Relaxed structures from a DFT study of these cases:
- an O vacancy with added H near the interface of amorphous Al2O3 on amorphous InGa3Zn2O8
- an O vacancy near the interface of amorphous Al2O3 on amorphous InGa3Zn2O8

They can include metastable forms and reference structures, such as a clean host or a free molecule. Learned potentials proposed many of the starting structures, and made any amorphous part.

A periodic cell (Al52Ga30HIn10O157Zn20, charge +3), relaxed in r2SCAN:
270
Lattice="11 0 0 0 11 0 0 0 25.3497" pbc="T T T"
O 7.803 9.411 0.038
H 4.557 9.536 0.167
O 0.249 9.969 0.218
Ga 8.389 3.812 0.301
In 2.412 3.89 0.406
Zn 7.528 0.335 0.638
Zn 3.664 0.809 0.647
Ga 9.507 9.092 0.856
Ga 5.384 4.829 1.038
O 8.921 5.407 1.142
O 3.662 5.487 1.06
O 5.738 3.007 1.211
In 10.89 6.176 1.23
Ga 3.064 7.238 1.187
O 1.329 7.793 1.323
O 3.322 10.115 1.519
O 2.998 2.342 1.671
O 9.025 2.77 1.69
O 0.356 0.972 1.77
Zn 10.954 2.869 1.789
Zn 1.424 10.073 1.881
O 8.938 10.54 2.043
O 6.236 0.278 2.113
O 0.839 4.499 2.282
O 9.765 7.794 2.279
O 4.13 7.907 2.501
Ga 5.997 1.972 2.686
O 5.865 5.459 2.724
Zn 8.274 6.381 2.758
O 7.134 7.931 2.845
Ga 10.186 0.362 3.172
Ga 3.862 9.724 3.27
Ga 2.815 1.978 3.447
Zn 8.688 3.61 3.356
Ga 5.567 7.222 3.392
In 7.271 9.918 3.38
O 0.334 9.86 3.56
O 2.818 0.231 3.895
O 4.619 2.504 3.888
O 0.921 6.725 3.934
Ga 10.697 8.095 3.859
O 7.242 2.398 3.951
Zn 4.715 4.57 4.016
Ga 1.278 4.82 4.057
O 9.959 1.869 4.279
O 8.618 5.226 4.295
O 5.405 9.72 4.296
O 1.757 2.944 4.536
O 3.061 5.253 4.794
O 8.652 10.649 4.827
O 2.998 8.848 4.93
Zn 1.652 10.302 5.063
Ga 8.26 1.467 5.224
O 5.269 7.184 5.195
Zn 2.335 7.087 5.263
O 9.938 7.995 5.511
Ga 5.453 2.397 5.604
O 5.855 4.216 5.64
O 0.469 4.683 5.778
Zn 10.63 2.919 5.886
Ga 4.677 8.86 5.891
O 6.619 1.079 6.125
In 7.754 4.968 6.229
O 8.697 2.829 6.501
In 2.392 3.84 6.541
Zn 4.766 5.865 6.462
Zn 10.635 6.343 6.454
In 9.07 9.525 6.644
O 0.604 10.289 6.625
O 3.986 2.398 6.734
O 4.503 10.422 6.931
O 1.437 7.111 7.074
O 7.034 9.121 7.124
O 0.91 2.462 7.425
O 9.182 5.697 7.466
Ga 6.269 10.762 7.452
Zn 1.471 0.602 7.712
O 6.298 5.949 7.668
O 4.214 8.001 7.729
Ga 0.873 8.732 7.681
O 3.566 5.094 7.751
O 8.815 0.173 8.076
O 10.136 8.668 8.32
Ga 4.386 1.894 8.452
In 8.007 2.185 8.481
Ga 3.822 9.747 8.6
O 6.085 1.18 8.697
Zn 2.923 6.704 8.731
In 6.179 7.798 8.742
O 3.098 0.678 8.85
O 2.02 9.403 8.898
Ga 5.463 4.796 8.991
O 7.131 3.97 9.142
Ga 0.359 2.72 9.217
Zn 8.784 5.087 9.242
O 9.632 3.182 9.514
O 5.5 9.732 9.498
O 4.471 3.279 9.648
O 0.244 0.845 9.665
O 1.605 3.948 9.797
Ga 9.511 7.88 9.846
Ga 9.566 10.95 9.792
O 4.847 6.29 9.958
O 7.774 7.346 9.958
Zn 1.883 0.001 10.337
O 10.038 6.204 10.353
O 8.175 0.994 10.548
O 2.043 6.934 10.532
Zn 6.251 0.239 10.559
Ga 3.063 3.346 10.82
O 9.84 9.452 10.902
In 0.736 5.392 11.15
O 3 9.8 11.294
O 2.426 1.748 11.496
In 9.102 2.588 11.65
Zn 7.882 6.318 11.712
Ga 4.483 6.337 11.773
Ga 2.196 8.276 11.831
O 10.979 3.505 11.976
O 3.531 4.669 12.032
O 5.298 1.023 12.052
O 8.233 4.47 12.16
O 6.11 6.886 12.412
Zn 3.642 0.179 12.502
O 10.27 1.075 12.788
Ga 1.048 1.57 12.774
Ga 9.872 9.102 12.773
O 3.483 7.447 12.921
O 8.52 7.847 12.928
O 0.642 8.313 12.954
O 0.632 5.621 13.268
Ga 6.175 1.862 13.398
O 1.934 0.072 13.474
Ga 6.764 8.245 13.525
O 8.023 2.113 13.624
O 5.99 3.678 13.655
Al 0.048 4.04 13.696
Zn 4.112 4.114 13.756
Al 7.815 4.098 13.838
O 6.59 10.04 13.768
O 1.272 2.83 14.074
Al 0.715 7.045 14.241
O 9.716 10.023 14.365
Ga 9.438 0.94 14.557
O 9.542 4.036 14.62
Al 3.744 7.486 14.748
O 7.504 5.604 14.82
O 4.218 5.701 14.992
O 5.534 1.369 15.12
O 5.773 7.625 15.076
O 3.345 9.28 15.053
Al 1.986 10.467 15.099
O 2.103 6.782 15.251
O 10.346 7.271 15.298
Al 6.501 10.855 15.301
O 3.313 3.407 15.487
Al 5.879 5.805 15.633
Al 8.796 6.483 15.737
Al 1.467 2.48 15.839
Al 2.571 5.103 15.843
Al 9.955 8.995 15.839
O 8.099 0.361 15.921
O 10.54 1.884 15.899
O 2.319 0.921 16.039
O 0.669 9.659 16.034
O 0.874 4.261 16.123
O 8.296 8.217 16.083
Al 4.822 2.699 16.173
Al 9.861 3.556 16.403
O 5.841 4.14 16.495
O 5.755 9.829 16.501
Al 6.609 8.239 16.718
Al 4.087 9.369 16.666
O 8.146 2.882 17.012
O 9.031 5.186 16.975
O 4.131 7.672 17.033
O 6.71 6.41 17.203
Al 7.345 4.431 17.401
Al 8.079 1.204 17.486
O 2.717 5.284 17.587
O 4.403 1.949 17.684
O 2.99 10.175 17.681
O 1.631 2.505 17.8
Al 1.188 9.621 17.761
Al 2.782 1.007 17.911
Al 2.91 6.962 18.06
O 10.401 3.462 18.23
Al 1.252 4.328 18.187
O 1.49 7.961 18.228
O 10.304 9.126 18.207
O 6.646 0.638 18.372
O 6.928 8.601 18.448
O 1.014 0.185 18.616
O 9.444 0.795 18.55
Al 0.022 1.792 18.578
O 0.241 5.752 18.595
Al 9.578 5.096 18.912
Al 7.342 6.897 18.933
Al 10.843 7.463 18.956
O 7.51 4.875 19.13
O 9.086 6.892 19.067
Al 5.24 1.617 19.249
Al 6.522 10.114 19.385
Al 9.558 10.226 19.416
O 3.511 0.922 19.697
O 3.51 6.752 19.715
O 1.988 4.218 20.029
O 4.996 9.327 19.972
O 6.003 3.001 20.196
O 0.587 1.865 20.281
O 6.136 6.634 20.282
O 8.036 9.955 20.337
Al 1.142 0.121 20.474
Al 4.753 7.701 20.537
Al 6.266 4.789 20.588
O 9.865 4.778 20.644
O 5.857 0.534 20.671
O 0.249 7.514 20.701
O 2.287 9.676 20.656
Al 3.924 10.526 20.733
Al 2.991 5.453 20.785
O 10.558 10.365 20.835
Al 1.436 3.013 21.224
Al 6.734 1.9 21.525
O 4.482 4.794 21.527
Al 0.168 5.796 21.467
Al 1.773 8.131 21.571
O 8.404 2.563 21.875
O 1.893 6.249 21.895
O 3.786 7.998 22.017
Al 8.972 4.315 22.104
O 7.265 4.992 22.126
Al 7.899 9.918 22.085
O 1.22 0.396 22.269
O 2.848 2.487 22.251
O 0.531 3.962 22.368
O 4.047 10.909 22.518
Al 10.814 10.276 22.646
Al 4.246 3.465 22.695
O 7.384 0.496 22.803
O 9.988 5.965 22.805
O 6.443 9.228 22.807
O 9.31 9.162 22.805
O 5.763 2.596 22.861
Al 2.65 0.874 23.065
O 0.932 8.833 23.075
Al 5.578 10.777 23.44
Al 8.707 1.739 23.466
Al 9.52 7.501 23.463
Al 6.786 5.783 23.631
Al 4.144 7.931 23.696
O 10.118 0.666 23.84
O 9.318 3.68 23.927
Al 0.081 4.061 24.034
O 7.894 7.096 23.959
O 5.494 6.903 24.104
Al 6.745 8.383 24.389
O 4.141 3.573 24.469
O 2.177 0.685 24.711
Al 5.815 2.575 24.725
O 2.793 7.852 24.746
O 5.031 9.297 24.683
O 5.251 0.868 24.811
O 7.634 2.032 24.908
Al 1.053 8.437 24.857
O 6.675 4.586 24.952
O 0.956 5.258 24.971
O 10.349 7.72 24.998
O 0.558 2.708 25.123
Al 0.445 0.849 25.208

A periodic cell (Al52Ga30HIn10O157Zn20, charge +3), relaxed in r2SCAN:
270
Lattice="11 0 0 0 11 0 0 0 25.3497" pbc="T T T"
O 7.756 9.369 0.083
O 0.14 10.009 0.162
Ga 8.492 3.825 0.302
In 2.456 3.847 0.409
Zn 7.461 0.292 0.59
Zn 3.679 0.749 0.672
Ga 9.473 9.101 0.845
Ga 5.556 4.757 1.014
O 3.824 5.374 0.991
Ga 3.323 8.363 0.953
O 5.783 2.931 1.178
O 9.118 5.385 1.19
In 0.099 6.264 1.337
O 1.449 8.097 1.288
O 3.015 2.272 1.685
O 9.05 2.752 1.696
H 3.723 6.032 1.712
O 3.281 10.09 1.739
O 0.359 0.96 1.789
Zn 10.972 2.879 1.766
Zn 1.237 10.054 1.914
O 8.916 10.574 2.046
O 6.177 0.244 2.146
O 0.964 4.431 2.275
O 9.797 7.849 2.281
O 4.025 7.552 2.45
Ga 6.044 1.96 2.687
O 5.986 5.452 2.684
Zn 8.342 6.374 2.707
O 7.177 7.944 2.815
Ga 10.138 0.413 3.191
Ga 5.627 7.234 3.337
Zn 8.729 3.636 3.354
In 7.298 9.929 3.372
Ga 2.821 2.08 3.477
Ga 3.88 10.038 3.517
O 0.274 9.9 3.644
O 0.851 6.708 3.664
O 7.282 2.418 3.926
O 4.652 2.503 3.874
Ga 10.649 8.112 3.914
Zn 4.811 4.556 3.959
Zn 2.721 7.17 4.037
O 2.785 0.383 4.094
Ga 1.29 4.804 4.07
O 9.961 1.909 4.312
O 8.619 5.251 4.298
O 5.442 9.636 4.32
O 3.106 5.305 4.484
O 1.779 2.983 4.617
O 2.971 8.892 4.831
O 8.651 10.672 4.831
O 5.162 7.148 5.108
Zn 1.568 10.298 5.123
Ga 8.244 1.492 5.24
Ga 5.42 2.413 5.622
O 5.847 4.222 5.625
O 9.973 7.987 5.584
O 0.479 4.731 5.776
Zn 10.576 2.982 5.938
Ga 4.604 8.773 5.938
O 6.574 1.064 6.065
In 7.74 4.994 6.231
Zn 4.7 5.849 6.417
O 8.652 2.855 6.513
In 2.336 3.828 6.602
Zn 10.689 6.343 6.592
O 3.963 2.412 6.745
In 9.068 9.556 6.663
O 0.55 10.268 6.691
O 4.461 10.401 6.89
O 7.026 9.124 7.121
O 1.295 7.057 7.421
Ga 6.231 10.76 7.407
O 0.853 2.474 7.454
O 9.161 5.694 7.484
O 6.245 5.974 7.621
O 3.535 5.089 7.718
O 4.178 7.998 7.705
Zn 1.406 0.6 7.776
Ga 0.806 8.731 7.798
O 8.8 0.231 8.039
Ga 4.374 1.908 8.463
In 7.989 2.198 8.512
O 10.054 8.841 8.457
Ga 3.793 9.761 8.592
O 6.067 1.174 8.662
Zn 2.81 6.691 8.705
In 6.148 7.794 8.747
O 3.088 0.694 8.848
O 2 9.458 8.937
Ga 5.436 4.817 8.97
O 7.101 3.995 9.107
Ga 0.327 2.729 9.265
Zn 8.756 5.115 9.271
O 9.602 3.2 9.543
O 5.473 9.731 9.476
O 4.452 3.299 9.644
O 0.228 0.84 9.671
Ga 9.559 10.898 9.749
O 1.59 3.959 9.8
O 4.819 6.301 9.938
Ga 9.463 7.897 9.926
O 7.744 7.292 9.956
Zn 1.897 0.018 10.37
O 10.039 6.223 10.363
Zn 6.249 0.23 10.542
O 8.171 0.974 10.525
O 2.079 6.924 10.603
Ga 3.047 3.353 10.827
O 9.781 9.463 10.975
In 0.728 5.407 11.175
O 3.006 9.796 11.32
O 2.414 1.75 11.495
In 9.101 2.553 11.67
Zn 7.838 6.288 11.742
Ga 4.43 6.354 11.756
Ga 2.186 8.288 11.882
O 5.298 1.015 12.039
O 10.975 3.498 11.981
O 3.52 4.668 12.038
O 8.224 4.445 12.16
O 6.072 6.891 12.396
Zn 3.66 0.162 12.526
O 10.271 1.058 12.814
Ga 1.047 1.559 12.787
Ga 9.848 9.094 12.834
O 8.499 7.822 12.949
O 3.476 7.449 12.957
O 0.628 8.315 12.993
O 0.61 5.62 13.292
Ga 6.169 1.845 13.398
O 1.946 0.07 13.48
Ga 6.74 8.232 13.527
O 8.017 2.089 13.625
O 5.987 3.66 13.656
Al 0.045 4.028 13.707
Zn 4.116 4.11 13.757
Al 7.812 4.076 13.842
O 6.578 10.03 13.767
O 1.272 2.82 14.079
Al 0.705 7.041 14.275
O 9.709 10.008 14.427
Ga 9.438 0.921 14.584
O 9.534 4.004 14.621
O 7.502 5.59 14.813
Al 3.744 7.475 14.781
O 4.214 5.684 15.001
O 5.521 1.351 15.115
O 5.768 7.606 15.079
O 3.353 9.28 15.06
Al 1.995 10.461 15.103
O 2.1 6.769 15.271
O 10.346 7.265 15.341
Al 6.496 10.841 15.302
O 3.311 3.39 15.488
Al 5.879 5.78 15.631
Al 8.787 6.476 15.741
Al 1.468 2.468 15.846
Al 2.567 5.083 15.843
O 8.083 0.359 15.931
O 10.543 1.867 15.915
Al 9.959 8.985 15.926
O 2.326 0.913 16.047
O 0.693 9.648 16.036
O 0.868 4.245 16.117
O 8.283 8.201 16.092
Al 4.817 2.679 16.177
Al 9.859 3.541 16.407
O 5.845 4.115 16.49
O 5.757 9.815 16.503
Al 6.6 8.217 16.716
Al 4.089 9.367 16.674
O 8.147 2.865 17.018
O 9.025 5.169 16.968
O 4.114 7.661 17.017
O 6.702 6.382 17.202
Al 7.345 4.413 17.401
Al 8.068 1.192 17.499
O 2.716 5.262 17.586
O 4.41 1.936 17.696
O 3.003 10.175 17.697
O 1.631 2.498 17.806
Al 1.212 9.623 17.755
Al 2.786 1.007 17.924
Al 2.896 6.943 18.049
O 10.276 9.116 18.141
O 10.399 3.452 18.233
Al 1.25 4.315 18.191
O 1.488 7.963 18.225
O 6.645 0.618 18.391
O 6.905 8.57 18.444
O 1.008 0.176 18.613
O 9.436 0.777 18.555
Al 0.013 1.78 18.58
O 0.24 5.749 18.552
Al 9.582 5.089 18.902
Al 7.339 6.876 18.929
Al 10.841 7.449 18.928
O 9.085 6.886 19.049
O 7.527 4.854 19.129
Al 5.242 1.599 19.269
Al 6.511 10.085 19.387
Al 9.536 10.195 19.403
O 3.496 0.927 19.713
O 3.505 6.722 19.697
O 1.975 4.218 20.038
O 4.978 9.305 19.953
O 6.031 2.962 20.211
O 0.583 1.861 20.281
O 6.13 6.6 20.267
O 8.022 9.887 20.329
Al 1.14 0.114 20.469
Al 4.751 7.674 20.501
Al 6.286 4.752 20.587
O 9.907 4.804 20.633
O 5.817 0.491 20.684
O 0.261 7.511 20.668
O 2.293 9.681 20.653
Al 3.947 10.53 20.741
Al 2.996 5.44 20.794
O 10.552 10.343 20.809
Al 1.425 3.012 21.233
Al 6.79 1.834 21.542
O 4.481 4.75 21.526
Al 0.181 5.821 21.466
Al 1.766 8.148 21.551
O 8.439 2.652 21.857
O 1.903 6.266 21.899
O 3.808 7.974 21.986
Al 9.01 4.346 22.091
O 7.297 5.004 22.104
Al 7.879 9.93 22.091
O 1.188 0.398 22.263
O 2.835 2.47 22.273
O 0.55 3.983 22.387
O 7.619 0.55 22.648
Al 10.768 10.289 22.624
O 3.962 10.853 22.556
Al 4.272 3.413 22.692
O 9.989 5.985 22.803
O 9.284 9.156 22.822
O 5.788 2.542 22.863
O 6.43 9.291 22.891
O 0.875 8.846 23.03
Al 2.6 0.864 23.076
Al 8.757 1.753 23.413
Al 9.5 7.504 23.491
Al 6.835 5.74 23.616
Al 4.125 7.755 23.657
Al 5.268 10.466 23.657
O 10.162 0.706 23.82
O 9.369 3.693 23.948
O 5.465 6.729 24.024
O 7.873 7.097 23.995
Al 0.121 4.095 24.059
Al 6.675 8.339 24.432
O 4.181 3.488 24.477
O 2.7 7.866 24.613
O 2.187 0.601 24.745
Al 5.855 2.456 24.695
Al 0.984 8.481 24.798
O 4.936 9.036 24.782
O 5.268 0.747 24.858
O 7.664 1.978 24.878
O 6.812 4.579 24.972
O 1.017 5.262 25.022
O 10.357 7.694 25.024
O 0.613 2.702 25.12
Al 0.428 0.848 25.192

A periodic cell (Al52Ga30HIn10O157Zn20, charge +3), relaxed in r2SCAN:
270
Lattice="11 0 0 0 11 0 0 0 25.3497" pbc="T T T"
O 7.787 9.4 0.016
O 0.261 9.964 0.215
Ga 8.398 3.79 0.299
In 2.398 3.882 0.387
Zn 7.417 0.287 0.561
Zn 3.714 0.93 0.569
Ga 9.474 9.089 0.844
H 3.856 9.632 0.823
Ga 5.375 4.801 1.01
O 3.644 5.448 1.093
O 8.902 5.393 1.146
O 5.735 2.979 1.205
In 10.861 6.177 1.231
Ga 3.021 7.172 1.184
O 1.317 7.821 1.357
O 3.373 10.174 1.49
O 2.99 2.345 1.668
O 9.033 2.763 1.704
O 0.363 0.956 1.77
Zn 10.956 2.858 1.787
Zn 1.372 10.028 1.889
O 8.925 10.523 2.04
O 6.214 0.257 2.114
O 0.825 4.498 2.282
O 9.739 7.78 2.277
O 4.088 7.931 2.481
Ga 6.006 1.953 2.684
O 5.832 5.445 2.706
Zn 8.242 6.362 2.75
O 7.099 7.913 2.843
Ga 10.167 0.355 3.157
Ga 3.861 9.677 3.344
Ga 2.805 1.95 3.434
Zn 8.682 3.595 3.365
Ga 5.531 7.2 3.372
In 7.268 9.901 3.361
O 0.301 9.837 3.568
O 2.73 0.157 3.748
O 4.606 2.451 3.889
O 0.912 6.722 3.946
Ga 10.665 8.071 3.863
O 7.231 2.381 3.964
Zn 4.699 4.534 4
Ga 1.269 4.808 4.053
O 9.946 1.842 4.287
O 8.593 5.215 4.295
O 5.412 9.724 4.322
O 1.752 2.908 4.531
O 3.047 5.233 4.775
O 8.625 10.623 4.835
O 3.005 8.851 4.961
Zn 1.623 10.279 5.05
Ga 8.247 1.44 5.237
O 5.224 7.167 5.177
Zn 2.336 7.078 5.269
O 9.909 7.97 5.515
Ga 5.45 2.376 5.607
O 5.841 4.2 5.626
O 0.459 4.66 5.767
Zn 10.62 2.897 5.89
Ga 4.714 8.847 5.934
O 6.612 1.066 6.149
In 7.743 4.949 6.231
Zn 4.756 5.836 6.45
O 8.69 2.809 6.508
In 2.38 3.824 6.537
Zn 10.629 6.324 6.455
In 9.022 9.489 6.643
O 0.594 10.29 6.617
O 3.975 2.388 6.731
O 4.494 10.426 6.942
O 1.421 7.11 7.067
O 6.974 9.091 7.093
O 0.902 2.452 7.426
O 9.177 5.675 7.464
Ga 6.263 10.753 7.496
Zn 1.46 0.589 7.723
O 3.538 5.096 7.735
O 6.282 5.937 7.66
O 4.207 8 7.744
Ga 0.853 8.732 7.674
O 8.752 0.134 8.087
O 10.117 8.666 8.318
Ga 4.373 1.895 8.453
In 8 2.182 8.492
Ga 3.808 9.752 8.609
O 6.073 1.195 8.713
Zn 2.906 6.696 8.729
In 6.164 7.783 8.755
O 3.089 0.679 8.859
O 2 9.411 8.887
Ga 5.468 4.792 9
O 7.132 3.972 9.148
Ga 0.354 2.718 9.22
Zn 8.787 5.087 9.25
O 9.629 3.177 9.518
O 5.514 9.747 9.477
O 0.227 0.835 9.65
O 4.457 3.288 9.639
O 1.595 3.95 9.798
Ga 9.549 10.94 9.794
Ga 9.509 7.883 9.859
O 4.846 6.286 9.96
O 7.773 7.338 9.952
Zn 1.868 0.002 10.344
O 10.041 6.206 10.35
O 2.038 6.935 10.53
Zn 6.251 0.25 10.569
O 8.173 0.999 10.551
Ga 3.055 3.35 10.822
O 9.836 9.452 10.912
In 0.732 5.394 11.162
O 3.006 9.797 11.275
O 2.415 1.748 11.484
In 9.107 2.589 11.662
Zn 7.884 6.321 11.721
Ga 4.486 6.337 11.779
Ga 2.196 8.277 11.831
O 10.98 3.509 11.992
O 3.532 4.67 12.032
O 5.293 1.032 12.053
O 8.235 4.474 12.157
O 6.113 6.901 12.404
Zn 3.645 0.175 12.495
O 10.272 1.065 12.79
Ga 1.048 1.571 12.776
Ga 9.877 9.111 12.795
O 3.486 7.452 12.919
O 8.524 7.852 12.929
O 0.646 8.319 12.956
O 0.634 5.631 13.277
Ga 6.178 1.87 13.398
O 1.942 0.07 13.463
Ga 6.771 8.253 13.53
O 8.027 2.117 13.621
O 5.993 3.686 13.649
Al 0.063 4.047 13.717
Zn 4.114 4.116 13.759
Al 7.82 4.104 13.838
O 6.599 10.05 13.761
O 1.288 2.829 14.07
Al 0.718 7.057 14.252
O 9.726 10.023 14.394
Ga 9.447 0.939 14.567
O 9.544 4.037 14.62
O 7.51 5.614 14.813
Al 3.753 7.495 14.75
O 4.224 5.708 14.988
O 3.366 9.292 15.045
O 5.538 1.375 15.117
O 5.777 7.631 15.072
Al 2.006 10.476 15.092
O 2.112 6.795 15.251
O 10.355 7.28 15.316
Al 6.509 10.861 15.297
O 3.32 3.417 15.489
Al 5.886 5.81 15.63
Al 8.8 6.494 15.738
Al 1.482 2.491 15.837
Al 2.577 5.116 15.844
O 8.101 0.375 15.919
O 10.549 1.893 15.898
Al 9.97 9.002 15.891
O 2.334 0.93 16.031
O 0.699 9.662 16.023
O 0.882 4.273 16.098
O 8.296 8.222 16.082
Al 4.83 2.705 16.172
Al 9.861 3.562 16.404
O 5.85 4.145 16.487
O 5.768 9.834 16.495
Al 6.615 8.241 16.72
Al 4.101 9.377 16.662
O 8.151 2.89 17.013
O 9.033 5.193 16.972
O 4.134 7.679 17.029
O 6.711 6.411 17.201
Al 7.348 4.441 17.402
Al 8.078 1.214 17.487
O 2.72 5.297 17.589
O 4.414 1.96 17.685
Al 1.216 9.633 17.745
O 3.009 10.189 17.676
O 1.641 2.518 17.791
Al 2.795 1.021 17.908
Al 2.919 6.974 18.07
O 10.295 9.133 18.145
O 10.412 3.474 18.224
Al 1.257 4.339 18.192
O 1.497 7.977 18.226
O 6.65 0.641 18.369
O 6.923 8.601 18.447
O 9.454 0.803 18.535
O 1.021 0.192 18.599
Al 0.028 1.8 18.565
O 0.242 5.767 18.573
Al 9.581 5.111 18.906
Al 7.34 6.903 18.939
Al 10.85 7.473 18.942
O 7.52 4.884 19.129
O 9.089 6.909 19.061
Al 5.252 1.624 19.251
Al 6.523 10.115 19.388
Al 9.563 10.229 19.389
O 3.51 0.937 19.693
O 3.506 6.768 19.73
O 1.982 4.229 20.025
O 4.996 9.322 19.973
O 6.021 2.996 20.199
O 0.592 1.87 20.267
O 6.131 6.631 20.282
O 8.051 9.961 20.312
Al 1.152 0.126 20.458
Al 6.272 4.785 20.591
O 9.878 4.802 20.637
Al 4.755 7.706 20.57
O 2.3 9.689 20.647
O 5.848 0.528 20.664
O 0.269 7.53 20.685
Al 3.941 10.542 20.726
Al 2.988 5.459 20.791
O 10.571 10.355 20.806
Al 1.424 3.026 21.219
Al 6.756 1.876 21.539
O 4.478 4.788 21.52
Al 0.162 5.829 21.466
Al 1.8 8.141 21.569
O 8.425 2.597 21.868
O 1.887 6.249 21.902
O 3.772 8.004 22.043
Al 8.979 4.333 22.098
O 7.271 5.003 22.121
Al 7.915 9.939 22.066
O 1.207 0.406 22.254
O 2.837 2.501 22.251
O 0.519 3.965 22.371
O 4.022 10.92 22.513
Al 10.817 10.269 22.622
Al 4.251 3.462 22.689
O 6.471 9.229 22.748
O 7.474 0.521 22.753
O 9.975 5.987 22.801
O 9.321 9.161 22.791
O 5.777 2.614 22.852
Al 2.633 0.884 23.045
O 0.947 8.846 23.069
Al 8.73 1.73 23.442
Al 9.472 7.507 23.469
Al 5.458 10.616 23.517
Al 6.771 5.771 23.628
Al 4.136 7.941 23.741
O 10.146 0.666 23.84
O 9.325 3.696 23.938
Al 0.077 4.067 24.034
O 7.853 7.102 23.977
O 5.441 6.822 24.083
Al 6.667 8.388 24.373
O 4.139 3.551 24.474
O 2.193 0.686 24.706
Al 5.862 2.573 24.693
O 5.022 9.238 24.652
O 5.308 0.855 24.8
O 2.752 7.81 24.765
Al 1.033 8.429 24.837
O 7.661 2.025 24.898
O 6.674 4.552 24.943
O 0.943 5.268 24.981
O 10.333 7.72 24.997
O 0.568 2.709 25.125
Al 0.451 0.842 25.197
